Relaxed structures from a DFT study of these cases:
- MoCl5 adsorbed on a full inhibitor layer of trimethoxy(propyl)silane (bound by Si(nPr)(OMe)3 → SiC5H13O2* + CH3O*; 1.3 per nm²) on bare C54-TiSi2(001)
- the reaction MoCl5 → MoCl4* + Cl* at a full inhibitor layer of trimethoxy(propyl)silane (bound by Si(nPr)(OMe)3 → SiC5H13O2* + CH3O*; 1.3 per nm²) on bare C54-TiSi2(001)
- MoCl5 adsorbed on a full inhibitor layer of trimethoxy(propyl)silane (bound by Si(nPr)(OMe)3 → SiC5H13O2* + CH3O*; 1.3 per nm²), less one molecule per cell, on bare C54-TiSi2(001)
- the reaction MoCl5 → MoCl4* + Cl* at a full inhibitor layer of trimethoxy(propyl)silane (bound by Si(nPr)(OMe)3 → SiC5H13O2* + CH3O*; 1.3 per nm²), less one molecule per cell, on bare C54-TiSi2(001)

They can include metastable forms and reference structures, such as a clean host or a free molecule. Learned potentials proposed many of the starting structures, and made any amorphous part.

A slab (C12Cl5H32MoO6Si66Ti32, net moment 0.4 μB), relaxed in r2SCAN+rVV10 with the first 48 atoms held:
154
Lattice="12.5473 0 0 -1.763 12.492 0 0 0 25" pbc="T T F"
Si 4.962 0.254 6
Ti 2.242 0.781 6
Si 12.07 1.307 6
Si 9.447 1.816 6
Ti 6.727 2.342 6
Si 4.008 2.869 6
Si 1.384 3.377 6
Ti 11.212 3.904 6
Si 8.493 4.43 6
Si 5.869 4.939 6
Ti 3.15 5.465 6
Si 0.43 5.992 6
Si 10.354 6.5 6
Ti 7.634 7.027 6
Si 4.915 7.553 6
Si 2.292 8.062 6
Ti -0.428 8.588 6
Si 9.4 9.115 6
Si 6.776 9.623 6
Ti 4.057 10.15 6
Si 1.338 10.676 6
Si -1.286 11.184 6
Ti 8.542 11.711 6
Si 5.822 12.238 6
Ti 0 0 8.127
Si 9.828 0.527 8.127
Si 7.204 1.035 8.127
Ti 4.485 1.562 8.127
Si 1.765 2.088 8.127
Si 11.689 2.596 8.127
Ti 8.97 3.123 8.127
Si 6.25 3.65 8.127
Si 3.627 4.158 8.127
Ti 0.907 4.684 8.127
Si 10.735 5.211 8.127
Si 8.112 5.719 8.127
Ti 5.392 6.246 8.127
Si 2.673 6.773 8.127
Si 0.049 7.281 8.127
Ti 9.877 7.808 8.127
Si 7.158 8.334 8.127
Si 4.534 8.842 8.127
Ti 1.815 9.369 8.127
Si -0.905 9.896 8.127
Si 9.019 10.404 8.127
Ti 6.299 10.931 8.127
Si 3.58 11.457 8.127
Si 0.956 11.965 8.127
Si 0.914 1.076 10.25
Si 8.074 2.069 10.238
Si 9.86 4.219 10.233
Si 1.835 5.738 10.228
Ti 8.104 9.379 10.245
Si 9.862 11.428 10.22
Si 3.569 0.513 10.32
Ti 10.753 1.557 10.311
Si 5.397 2.588 10.326
Ti 2.708 3.129 10.322
Si -0.01 3.648 10.286
Ti 7.183 4.696 10.302
Si 4.488 5.209 10.318
Ti -0.864 6.258 10.312
Si 8.946 6.774 10.304
Si 6.326 7.303 10.273
Ti 3.615 7.784 10.313
Si 0.92 8.33 10.253
Si 10.793 8.84 10.251
Si 5.395 9.883 10.252
Si 2.728 10.404 10.297
Ti 0.003 10.917 10.311
Si 7.214 11.968 10.28
Ti 4.504 12.489 10.307
Si 10.196 3.046 12.246
Si 7.633 3.219 12.313
Si 2.234 4.595 12.31
Si 6.602 6.111 12.327
Si 3.071 9.15 12.329
Si 7.616 10.725 12.337
Si 5.009 11.066 12.318
Si -0.52 12.385 12.281
Si 11.235 0.105 12.367
Si 5.866 1.371 12.429
Si 3.102 1.688 12.412
Si -0.366 4.821 12.369
Ti 1.327 7.026 12.386
Si 11.163 7.723 12.365
Si 8.543 8.048 12.385
Si 0.493 9.527 12.441
Ti 10.277 10.153 12.357
Ti 8.571 0.836 12.488
Ti 0.356 2.328 12.515
Ti 5.858 8.639 12.501
Ti 4.916 3.872 12.562
Ti 9.415 5.478 12.585
Si 4.031 6.463 12.575
Ti 2.266 11.724 12.573
O 0.729 10.549 13.848
O 9.32 5.494 14.384
Si 10.932 0.738 14.526
Mo 4.496 1.737 14.524
H 1.329 7.679 14.525
O 9.257 1.007 14.634
O 11.863 2.148 14.556
Cl 6.396 3.466 14.631
O 5.256 8.532 14.551
Cl 3.389 3.948 14.713
H 1.674 5.926 14.678
H 9.208 10.311 14.692
Si 4.419 7.051 14.835
H 10.942 10.736 14.757
Cl 3.445 11.87 14.781
C 1.564 6.862 15.239
C 0.936 10.077 15.178
Cl 2.268 0.939 15.261
H 1.923 9.621 15.265
H 6.036 10.264 15.321
H 0.161 9.348 15.422
C 10.019 10.657 15.355
H 11.423 3.95 15.465
H 7.45 1.259 15.608
H -0.539 6.52 15.632
C 5.908 9.227 15.631
C 12.028 3.062 15.659
H 0.537 3.319 15.732
C 8.94 5.71 15.703
O 5.585 6.309 15.713
H 8.072 6.378 15.744
H 6.875 8.763 15.834
H 0.879 10.934 15.848
C 8.47 0.98 15.851
C 2.887 7.192 15.935
C 9.686 12.061 15.898
H 10.445 8.639 16.023
H 8.661 4.761 16.176
C 0.384 6.703 16.188
H 9.766 6.155 16.272
H 6.717 12.467 16.274
H 2.827 8.169 16.429
C 10.206 9.616 16.449
H 10.57 12.468 16.401
H 5.282 9.19 16.525
H 8.875 1.694 16.57
H 11.713 2.583 16.59
H 3.036 6.461 16.738
H 8.898 11.974 16.654
H 0.245 7.592 16.808
Cl 4.922 1.841 16.936
H 4.772 4.777 16.883
C 5.482 5.604 16.943
H 0.554 5.858 16.86
H 9.29 9.51 17.037
H 11.009 9.903 17.133
H 6.46 5.18 17.167
H 5.196 6.285 17.752

A slab (C12Cl5H32MoO6Si66Ti32, net moment 0.9 μB), relaxed in r2SCAN+rVV10 with the first 48 atoms held:
154
Lattice="12.5473 0 0 -1.763 12.492 0 0 0 25" pbc="T T F"
Si 4.962 0.254 6
Ti 2.242 0.781 6
Si 12.07 1.307 6
Si 9.447 1.816 6
Ti 6.727 2.342 6
Si 4.008 2.869 6
Si 1.384 3.377 6
Ti 11.212 3.904 6
Si 8.493 4.43 6
Si 5.869 4.939 6
Ti 3.15 5.465 6
Si 0.43 5.992 6
Si 10.354 6.5 6
Ti 7.634 7.027 6
Si 4.915 7.553 6
Si 2.292 8.062 6
Ti -0.428 8.588 6
Si 9.4 9.115 6
Si 6.776 9.623 6
Ti 4.057 10.15 6
Si 1.338 10.676 6
Si -1.286 11.184 6
Ti 8.542 11.711 6
Si 5.822 12.238 6
Ti 0 0 8.127
Si 9.828 0.527 8.127
Si 7.204 1.035 8.127
Ti 4.485 1.562 8.127
Si 1.765 2.088 8.127
Si 11.689 2.596 8.127
Ti 8.97 3.123 8.127
Si 6.25 3.65 8.127
Si 3.627 4.158 8.127
Ti 0.907 4.684 8.127
Si 10.735 5.211 8.127
Si 8.112 5.719 8.127
Ti 5.392 6.246 8.127
Si 2.673 6.773 8.127
Si 0.049 7.281 8.127
Ti 9.877 7.808 8.127
Si 7.158 8.334 8.127
Si 4.534 8.842 8.127
Ti 1.815 9.369 8.127
Si -0.905 9.896 8.127
Si 9.019 10.404 8.127
Ti 6.299 10.931 8.127
Si 3.58 11.457 8.127
Si 0.956 11.965 8.127
Si 9.859 4.222 10.223
Si 0.908 8.342 10.235
Si 10.79 8.85 10.247
Ti 8.094 9.391 10.244
Si 5.403 9.852 10.242
Si 2.716 10.428 10.243
Ti 0.003 10.946 10.243
Si 3.571 0.539 10.288
Si 0.922 1.061 10.287
Ti 10.771 1.538 10.336
Si 8.088 2.053 10.268
Si 5.377 2.604 10.283
Si -0.019 3.634 10.299
Ti 7.177 4.699 10.289
Si 4.472 5.201 10.31
Si 1.849 5.714 10.271
Ti -0.863 6.249 10.288
Si 8.942 6.799 10.319
Si 6.325 7.301 10.276
Ti 3.605 7.777 10.342
Si 9.849 11.431 10.258
Si 7.242 11.953 10.341
Ti 4.521 12.473 10.279
Ti 2.693 3.146 10.394
Si 10.246 3.064 12.236
Si 5.79 1.322 12.301
Si 7.659 3.245 12.303
Si 6.594 6.092 12.333
Si 11.088 7.644 12.31
Si 3.035 9.231 12.293
Si 0.461 9.546 12.268
Si 5.005 11.041 12.278
Si -0.509 12.316 12.323
Si 3.129 1.677 12.445
Si -0.301 4.855 12.362
Ti 1.295 7.064 12.388
Si 8.489 8.134 12.409
Ti 10.344 10.128 12.417
Si 7.636 10.646 12.435
Si 11.216 0.101 12.475
Ti 5.841 8.625 12.515
Ti 2.24 11.707 12.493
Ti 8.497 0.832 12.61
Ti 0.403 2.335 12.576
Ti 4.98 3.808 12.557
Si 2.259 4.635 12.551
Ti 9.399 5.471 12.583
Si 4.031 6.396 12.591
O 9.248 5.604 14.385
H 1.188 8.296 14.442
H 10.797 10.903 14.426
O 2.238 11.724 14.431
Mo 4.586 1.232 14.478
O 5.213 8.479 14.535
Cl 6.902 0.191 14.593
Si 11.062 0.943 14.618
O 11.977 2.358 14.564
H 1.284 6.502 14.56
O 9.451 1.398 14.66
Cl 2.531 4.496 14.79
Si 4.222 7.092 14.846
Cl 5.584 3.464 14.854
H 10.109 9.283 14.911
Cl 2.201 1.489 15.055
C 1.317 7.448 15.13
H 1.273 10.083 15.167
H 9.228 3.357 15.312
H 11.558 4.232 15.325
H 6.465 9.931 15.277
C 10.446 10.263 15.264
H 8.553 7.203 15.47
H -0.814 7.349 15.548
H 8.403 10.875 15.542
C 1.738 10.999 15.534
H 7.845 2.275 15.617
C 8.927 2.351 15.613
C 8.7 6.117 15.56
C 5.633 9.323 15.626
C 12.043 3.309 15.651
H 7.723 5.664 15.757
C 2.672 7.554 15.828
H 0.54 3.485 15.887
O 5.239 6.329 15.883
H 4.814 9.981 15.919
H -1.199 10.112 15.86
C 9.367 11.001 16.046
C 0.134 7.402 16.089
H 1 11.603 16.067
C 11.453 0.005 16.192
H 2.553 10.771 16.225
H 2.785 8.554 16.259
H 9.371 5.923 16.406
H 12.507 0.149 16.452
H 11.527 2.904 16.522
H 5.949 8.696 16.461
H 9.301 2.113 16.612
H 0.21 6.523 16.734
H 2.668 6.861 16.677
H 0.12 8.285 16.733
Cl 4.845 1.007 16.901
H 10.863 0.441 17.007
H 4.16 4.9 16.957
H 9.261 10.538 17.031
C 4.947 5.645 17.091
H 5.851 5.123 17.408
H 4.655 6.355 17.871

A slab (C12Cl5H32MoO6Si66Ti32, net moment 0.4 μB), relaxed in r2SCAN+rVV10 with the first 48 atoms held:
154
Lattice="12.5473 0 0 -1.763 12.492 0 0 0 25" pbc="T T F"
Si 4.962 0.254 6
Ti 2.242 0.781 6
Si 12.07 1.307 6
Si 9.447 1.816 6
Ti 6.727 2.342 6
Si 4.008 2.869 6
Si 1.384 3.377 6
Ti 11.212 3.904 6
Si 8.493 4.43 6
Si 5.869 4.939 6
Ti 3.15 5.465 6
Si 0.43 5.992 6
Si 10.354 6.5 6
Ti 7.634 7.027 6
Si 4.915 7.553 6
Si 2.292 8.062 6
Ti -0.428 8.588 6
Si 9.4 9.115 6
Si 6.776 9.623 6
Ti 4.057 10.15 6
Si 1.338 10.676 6
Si -1.286 11.184 6
Ti 8.542 11.711 6
Si 5.822 12.238 6
Ti 0 0 8.127
Si 9.828 0.527 8.127
Si 7.204 1.035 8.127
Ti 4.485 1.562 8.127
Si 1.765 2.088 8.127
Si 11.689 2.596 8.127
Ti 8.97 3.123 8.127
Si 6.25 3.65 8.127
Si 3.627 4.158 8.127
Ti 0.907 4.684 8.127
Si 10.735 5.211 8.127
Si 8.112 5.719 8.127
Ti 5.392 6.246 8.127
Si 2.673 6.773 8.127
Si 0.049 7.281 8.127
Ti 9.877 7.808 8.127
Si 7.158 8.334 8.127
Si 4.534 8.842 8.127
Ti 1.815 9.369 8.127
Si -0.905 9.896 8.127
Si 9.019 10.404 8.127
Ti 6.299 10.931 8.127
Si 3.58 11.457 8.127
Si 0.956 11.965 8.127
Si 0.913 1.075 10.25
Si 8.075 2.067 10.239
Si 9.858 4.221 10.232
Si 1.834 5.739 10.228
Ti 8.105 9.379 10.236
Si 9.862 11.423 10.22
Si 3.569 0.514 10.321
Ti 10.753 1.556 10.315
Si 5.397 2.587 10.325
Ti 2.708 3.129 10.322
Si -0.01 3.65 10.285
Ti 7.183 4.697 10.304
Si 4.488 5.21 10.317
Ti -0.866 6.259 10.312
Si 8.942 6.782 10.31
Si 6.326 7.308 10.272
Ti 3.613 7.784 10.312
Si 0.919 8.331 10.252
Si 10.796 8.842 10.251
Si 5.394 9.881 10.254
Si 2.73 10.405 10.295
Ti 0.005 10.917 10.312
Si 7.218 11.958 10.289
Ti 4.505 12.488 10.306
Si 10.195 3.054 12.247
Si 7.631 3.217 12.316
Si 2.233 4.594 12.311
Si 6.606 6.118 12.325
Si 3.077 9.154 12.327
Si 5.023 11.074 12.318
Si -0.52 12.387 12.281
Si 11.23 0.094 12.366
Si 5.864 1.37 12.427
Si 3.1 1.688 12.414
Si -0.363 4.822 12.37
Ti 1.331 7.027 12.385
Si 11.162 7.722 12.363
Si 8.53 8.08 12.395
Si 0.502 9.528 12.441
Ti 10.285 10.151 12.365
Si 7.631 10.692 12.351
Ti 8.572 0.835 12.49
Ti 0.353 2.327 12.512
Ti 5.856 8.642 12.509
Ti 4.912 3.873 12.556
Ti 9.412 5.483 12.584
Si 4.033 6.463 12.576
Ti 2.271 11.726 12.572
O 0.745 10.549 13.849
O 9.314 5.516 14.383
Si 10.941 0.726 14.524
Mo 4.495 1.741 14.523
H 1.321 7.674 14.525
O 9.269 0.998 14.631
O 11.874 2.136 14.553
Cl 6.377 3.488 14.616
O 5.247 8.54 14.555
Cl 3.373 3.945 14.708
H 1.672 5.922 14.673
H 9.307 10.301 14.662
Si 4.413 7.057 14.836
H -1.522 10.787 14.785
Cl 3.459 11.88 14.778
C 1.559 6.856 15.237
H 1.962 9.617 15.242
C 0.973 10.072 15.174
Cl 2.279 0.927 15.276
H 11.452 3.951 15.445
H 0.204 9.342 15.427
H 5.969 10.286 15.36
C 10.089 10.668 15.352
H -0.543 6.502 15.63
C 5.903 9.234 15.636
H 7.497 1.047 15.705
C 12.032 3.05 15.658
C 8.919 5.811 15.683
O 5.578 6.318 15.718
H 7.989 6.389 15.676
C 8.54 1.323 15.839
H 0.544 3.282 15.757
H 6.899 8.813 15.788
H 0.926 10.927 15.847
C 2.88 7.188 15.935
C 9.681 12.048 15.901
H 8.603 2.396 16.023
H 10.555 8.658 16.016
H 8.74 4.886 16.245
H 9.699 6.384 16.2
C 0.379 6.69 16.186
H 2.815 8.162 16.435
C 10.274 9.623 16.442
H 5.315 9.133 16.55
H 10.522 12.472 16.46
H 11.681 2.582 16.581
H 8.856 11.913 16.609
H 8.961 0.77 16.68
H 3.031 6.453 16.734
H 0.236 7.577 16.807
Cl 4.936 1.851 16.932
H 4.781 4.766 16.873
C 5.475 5.605 16.944
H 0.554 5.844 16.856
H 9.344 9.483 17
H 6.459 5.198 17.175
H 11.047 9.928 17.151
H 5.17 6.276 17.753

A slab (C12H32O6Si66Ti32), relaxed in r2SCAN+rVV10 with the first 48 atoms held:
148
Lattice="12.5473 0 0 -1.763 12.492 0 0 0 25" pbc="T T F"
Si 4.962 0.254 6
Ti 2.242 0.781 6
Si 12.07 1.307 6
Si 9.447 1.816 6
Ti 6.727 2.342 6
Si 4.008 2.869 6
Si 1.384 3.377 6
Ti 11.212 3.904 6
Si 8.493 4.43 6
Si 5.869 4.939 6
Ti 3.15 5.465 6
Si 0.43 5.992 6
Si 10.354 6.5 6
Ti 7.634 7.027 6
Si 4.915 7.553 6
Si 2.292 8.062 6
Ti -0.428 8.588 6
Si 9.4 9.115 6
Si 6.776 9.623 6
Ti 4.057 10.15 6
Si 1.338 10.676 6
Si -1.286 11.184 6
Ti 8.542 11.711 6
Si 5.822 12.238 6
Ti 0 0 8.127
Si 9.828 0.527 8.127
Si 7.204 1.035 8.127
Ti 4.485 1.562 8.127
Si 1.765 2.088 8.127
Si 11.689 2.596 8.127
Ti 8.97 3.123 8.127
Si 6.25 3.65 8.127
Si 3.627 4.158 8.127
Ti 0.907 4.684 8.127
Si 10.735 5.211 8.127
Si 8.112 5.719 8.127
Ti 5.392 6.246 8.127
Si 2.673 6.773 8.127
Si 0.049 7.281 8.127
Ti 9.877 7.808 8.127
Si 7.158 8.334 8.127
Si 4.534 8.842 8.127
Ti 1.815 9.369 8.127
Si -0.905 9.896 8.127
Si 9.019 10.404 8.127
Ti 6.299 10.931 8.127
Si 3.58 11.457 8.127
Si 0.956 11.965 8.127
Ti 6.274 -0.001 10.244
Si 9.842 4.242 10.227
Ti 8.103 9.388 10.242
Si 9.87 11.431 10.228
Si 3.534 0.552 10.302
Si 0.93 1.09 10.259
Ti 10.76 1.546 10.34
Si 8.07 2.053 10.263
Si 5.44 2.537 10.296
Ti 2.721 3.119 10.253
Si -0.017 3.651 10.296
Ti 7.16 4.701 10.289
Si 4.49 5.177 10.277
Si 1.862 5.677 10.293
Ti -0.863 6.253 10.282
Si 8.934 6.801 10.325
Si 6.321 7.337 10.281
Ti 3.615 7.766 10.334
Si 0.919 8.327 10.262
Si 10.814 8.82 10.255
Si 5.37 9.931 10.33
Si 2.757 10.404 10.261
Si 7.23 11.949 10.324
Ti 0.021 10.928 10.354
Si 10.286 3.109 12.229
Si 7.702 3.268 12.299
Si 6.619 6.135 12.326
Si 3.069 9.171 12.303
Ti 10.331 10.12 12.337
Si -0.614 12.397 12.302
Si 11.144 0.015 12.444
Si 3.151 1.852 12.442
Ti 5.01 3.859 12.401
Si -0.311 4.911 12.38
Ti 1.344 7.037 12.393
Si 11.137 7.637 12.368
Si 8.508 8.136 12.422
Si 7.622 10.628 12.425
Ti 2.213 11.702 12.447
Ti 8.532 0.833 12.526
Si 5.781 1.19 12.451
Ti 0.404 2.376 12.518
Si 2.29 4.342 12.454
Si 3.963 6.305 12.548
Ti 5.844 8.646 12.536
Si 0.549 9.538 12.493
Si 4.943 11.304 12.472
Ti 9.391 5.491 12.604
O 0.957 10.696 13.893
O 9.298 5.565 14.437
H 6.234 4.197 14.541
Si 10.952 0.791 14.564
O 9.309 1.244 14.606
O 12.012 2.126 14.592
H 1.377 7.641 14.58
O 5.338 8.31 14.62
Si 4.396 6.891 14.747
H 1.64 5.886 14.784
H 4.467 4.046 14.916
H 9.666 10.395 14.917
H 2.43 9.743 15.006
C 1.504 10.313 15.148
H -1.322 11.168 15.224
H 11.324 3.956 15.297
C 5.437 4.437 15.272
C 1.595 6.842 15.323
H 8.856 3.121 15.373
H 7.594 1.872 15.536
O 5.406 5.822 15.529
H 9.336 7.342 15.469
C 8.665 2.066 15.592
C 12.024 3.167 15.586
H 0.486 3.577 15.632
C 9.013 6.297 15.584
H 5.88 10.044 15.58
C 5.963 8.967 15.735
H 0.783 9.705 15.702
C 10.262 10.919 15.685
H 1.726 11.218 15.72
H 7.934 6.292 15.787
H -0.513 6.627 15.785
H 7.015 8.68 15.777
C 2.958 7.144 15.957
C 9.525 12.214 16.076
H 5.68 3.901 16.193
C 0.434 6.791 16.306
H 2.95 8.148 16.397
H 9.534 5.871 16.453
H 10.961 9.049 16.531
H 8.569 11.956 16.547
H 9.033 1.808 16.59
H 11.752 2.756 16.562
H 5.463 8.682 16.664
H 11.875 0.264 16.827
H 3.124 6.45 16.79
H 0.359 7.721 16.876
C 10.475 9.972 16.857
H 0.577 5.98 17.025
H 9.522 9.7 17.317
H -1.449 10.432 17.629

A slab (C12Cl5H32MoO6Si66Ti32), relaxed in r2SCAN+rVV10 with the first 48 atoms held:
154
Lattice="12.5473 0 0 -1.763 12.492 0 0 0 25" pbc="T T F"
Si 4.962 0.254 6
Ti 2.242 0.781 6
Si 12.07 1.307 6
Si 9.447 1.816 6
Ti 6.727 2.342 6
Si 4.008 2.869 6
Si 1.384 3.377 6
Ti 11.212 3.904 6
Si 8.493 4.43 6
Si 5.869 4.939 6
Ti 3.15 5.465 6
Si 0.43 5.992 6
Si 10.354 6.5 6
Ti 7.634 7.027 6
Si 4.915 7.553 6
Si 2.292 8.062 6
Ti -0.428 8.588 6
Si 9.4 9.115 6
Si 6.776 9.623 6
Ti 4.057 10.15 6
Si 1.338 10.676 6
Si -1.286 11.184 6
Ti 8.542 11.711 6
Si 5.822 12.238 6
Ti 0 0 8.127
Si 9.828 0.527 8.127
Si 7.204 1.035 8.127
Ti 4.485 1.562 8.127
Si 1.765 2.088 8.127
Si 11.689 2.596 8.127
Ti 8.97 3.123 8.127
Si 6.25 3.65 8.127
Si 3.627 4.158 8.127
Ti 0.907 4.684 8.127
Si 10.735 5.211 8.127
Si 8.112 5.719 8.127
Ti 5.392 6.246 8.127
Si 2.673 6.773 8.127
Si 0.049 7.281 8.127
Ti 9.877 7.808 8.127
Si 7.158 8.334 8.127
Si 4.534 8.842 8.127
Ti 1.815 9.369 8.127
Si -0.905 9.896 8.127
Si 9.019 10.404 8.127
Ti 6.299 10.931 8.127
Si 3.58 11.457 8.127
Si 0.956 11.965 8.127
Si 8.082 2.057 10.237
Si 1.835 5.735 10.226
Si 0.908 8.339 10.25
Ti 8.107 9.374 10.245
Si 5.398 9.877 10.247
Si 3.566 0.501 10.327
Si 0.918 1.066 10.251
Ti 10.754 1.554 10.302
Si 5.404 2.584 10.318
Ti 2.706 3.129 10.347
Si -0.014 3.643 10.277
Si 9.884 4.169 10.268
Ti 7.194 4.691 10.302
Si 4.484 5.215 10.318
Ti -0.869 6.262 10.315
Si 8.946 6.765 10.305
Si 6.325 7.296 10.274
Ti 3.611 7.784 10.293
Si 10.778 8.865 10.252
Si 2.725 10.413 10.289
Ti -0.009 10.924 10.301
Si 9.844 11.497 10.257
Si 7.211 11.981 10.269
Ti 4.509 12.484 10.295
Si 10.25 2.959 12.329
Si 7.673 3.201 12.307
Si 2.256 4.621 12.336
Si 6.591 6.106 12.331
Si 3.042 9.125 12.299
Si 7.619 10.731 12.31
Si 5.005 11.048 12.296
Si -0.597 12.35 12.284
Si 5.879 1.371 12.422
Si 3.114 1.665 12.432
Si -0.353 4.823 12.362
Ti 1.297 7.022 12.377
Si 11.133 7.749 12.369
Si 8.539 8.032 12.384
Ti 10.227 10.186 12.353
Si 11.171 0.29 12.535
Ti 8.525 0.777 12.519
Ti 0.432 2.352 12.52
Ti 5.867 8.635 12.497
Si 0.429 9.54 12.459
Ti 4.952 3.869 12.553
Ti 9.416 5.459 12.588
Si 4.001 6.511 12.573
Ti 2.268 11.711 12.576
O 0.906 10.361 13.914
Mo 4.494 1.713 14.421
O 9.246 5.497 14.37
H 1.097 7.81 14.385
O 5.339 8.559 14.537
O 8.773 0.571 14.598
Cl 3.406 3.957 14.555
Cl 6.32 3.391 14.727
Si 10.454 0.943 14.764
Cl 0.722 2.184 14.8
H 1.628 6.138 14.809
Si 4.295 7.227 14.816
H 9.985 10.605 14.78
Cl 3.237 11.831 14.821
H -0.474 11.578 14.904
C 0.156 10.696 15.076
C 1.448 7.147 15.207
H 8.299 10.512 15.22
H 6.096 10.314 15.269
O 10.276 2.436 15.417
H -0.469 9.845 15.36
H 6.926 0.734 15.504
H 7.846 6.302 15.633
C 5.858 9.319 15.641
C 9.284 10.755 15.624
C 8.754 5.687 15.658
H -0.606 6.701 15.74
C 2.745 7.768 15.75
H 2.662 8.862 15.719
C 7.967 0.666 15.792
O 5.252 6.37 15.83
H 0.857 10.926 15.879
H 6.75 8.827 16.034
C 9.344 12.222 16.048
H 8.5 4.721 16.106
H 11.398 3.946 16.238
C 0.311 7.058 16.217
H 12.131 0.006 16.317
H 8.25 1.559 16.348
H 9.512 6.177 16.282
H 9.651 8.748 16.368
H 5.099 9.398 16.422
H 6.364 12.265 16.4
C 10.878 3.037 16.548
H 0.11 8.03 16.672
C 9.639 9.778 16.734
Cl 4.071 1.671 16.787
H 2.865 7.492 16.804
H 11.598 2.378 17.035
H 5.5 4.723 17.02
H 3.849 5.332 16.992
C 4.899 5.631 16.992
H 0.57 6.361 17.018
H 8.743 12.362 16.957
H 10.619 10.003 17.161
H 10.091 3.299 17.261
H 8.91 9.842 17.546
H 5.102 6.237 17.88

A slab (C12H32O6Si66Ti32), relaxed in r2SCAN+rVV10 with the first 48 atoms held:
148
Lattice="12.5473 0 0 -1.763 12.492 0 0 0 25" pbc="T T F"
Si 4.962 0.254 6
Ti 2.242 0.781 6
Si 12.07 1.307 6
Si 9.447 1.816 6
Ti 6.727 2.342 6
Si 4.008 2.869 6
Si 1.384 3.377 6
Ti 11.212 3.904 6
Si 8.493 4.43 6
Si 5.869 4.939 6
Ti 3.15 5.465 6
Si 0.43 5.992 6
Si 10.354 6.5 6
Ti 7.634 7.027 6
Si 4.915 7.553 6
Si 2.292 8.062 6
Ti -0.428 8.588 6
Si 9.4 9.115 6
Si 6.776 9.623 6
Ti 4.057 10.15 6
Si 1.338 10.676 6
Si -1.286 11.184 6
Ti 8.542 11.711 6
Si 5.822 12.238 6
Ti 0 0 8.127
Si 9.828 0.527 8.127
Si 7.204 1.035 8.127
Ti 4.485 1.562 8.127
Si 1.765 2.088 8.127
Si 11.689 2.596 8.127
Ti 8.97 3.123 8.127
Si 6.25 3.65 8.127
Si 3.627 4.158 8.127
Ti 0.907 4.684 8.127
Si 10.735 5.211 8.127
Si 8.112 5.719 8.127
Ti 5.392 6.246 8.127
Si 2.673 6.773 8.127
Si 0.049 7.281 8.127
Ti 9.877 7.808 8.127
Si 7.158 8.334 8.127
Si 4.534 8.842 8.127
Ti 1.815 9.369 8.127
Si -0.905 9.896 8.127
Si 9.019 10.404 8.127
Ti 6.299 10.931 8.127
Si 3.58 11.457 8.127
Si 0.956 11.965 8.127
Ti 6.269 0.003 10.243
Ti 2.727 3.12 10.245
Si 9.835 4.25 10.224
Si 10.807 8.813 10.249
Ti 8.097 9.391 10.242
Si 9.865 11.442 10.241
Si 3.539 0.557 10.306
Si 0.928 1.082 10.276
Si 8.071 2.058 10.263
Si 5.439 2.54 10.292
Si -0.017 3.652 10.297
Ti 7.154 4.701 10.285
Si 4.486 5.186 10.27
Si 1.866 5.662 10.278
Ti -0.864 6.248 10.256
Si 8.931 6.799 10.323
Si 6.315 7.342 10.277
Si 0.917 8.32 10.267
Si 5.363 9.937 10.325
Si 2.756 10.413 10.261
Si 7.233 11.955 10.318
Ti 10.76 1.545 10.358
Ti 3.604 7.783 10.367
Ti 0.025 10.916 10.376
Si 10.259 3.123 12.229
Si 7.685 3.268 12.305
Si 6.621 6.135 12.316
Si 2.98 9.232 12.335
Ti 10.335 10.114 12.324
Si -0.538 12.418 12.335
Si 5.808 1.194 12.448
Ti 5.015 3.873 12.387
Si -0.367 4.929 12.364
Ti 1.349 6.971 12.371
Si 11.22 7.63 12.356
Si 8.538 8.139 12.414
Si 7.64 10.655 12.417
Ti 2.224 11.726 12.424
Si 11.214 0.018 12.513
Ti 8.553 0.837 12.519
Si 3.143 1.897 12.456
Ti 0.391 2.394 12.524
Si 2.305 4.33 12.457
Ti 5.85 8.648 12.525
Si 4.963 11.294 12.46
Ti 9.385 5.511 12.604
Si 3.985 6.314 12.554
Si 0.498 9.44 12.556
O 0.547 10.007 14.207
O 9.245 5.595 14.44
H -1.392 10.785 14.416
H 1.16 7.5 14.506
Si 10.959 0.88 14.617
O 9.296 1.273 14.591
O 11.994 2.238 14.573
O 5.44 8.276 14.584
H 4.764 4.028 14.737
Si 4.283 7.017 14.747
H 6.445 4.686 14.885
C -0.666 10.099 14.914
H -1.132 9.114 15.049
H 1.731 5.927 15.13
H 11.279 4.076 15.231
H 8.729 3.152 15.272
C 5.471 4.598 15.378
C 1.559 6.976 15.401
H 7.549 1.835 15.516
C 8.606 2.1 15.545
C 11.995 3.309 15.539
H 9.448 7.351 15.497
H 8.897 10.605 15.541
H 0.451 3.735 15.566
C 8.953 6.369 15.556
H 7.871 6.547 15.637
H 5.494 10.091 15.576
O 4.934 5.851 15.732
H 2.743 8.758 15.68
C 5.885 9.077 15.691
H 6.974 9.1 15.677
C 2.868 7.676 15.792
H -0.482 10.542 15.897
H -0.475 6.635 16.08
C 11.259 0.058 16.273
H 5.585 4.003 16.287
C 8.716 11.238 16.419
H 7.643 11.457 16.4
H 10.574 12.365 16.351
H 9.003 1.917 16.547
H 11.737 2.918 16.526
H 9.288 5.867 16.474
C 0.465 7.047 16.458
H 5.534 8.643 16.629
H 3.095 7.472 16.845
H 0.289 8.081 16.762
H 11.014 0.731 17.105
H 0.758 6.482 17.347
H 10.128 10.205 17.697
C 9.067 10.469 17.685
H 8.495 9.541 17.764
H 8.866 11.066 18.578
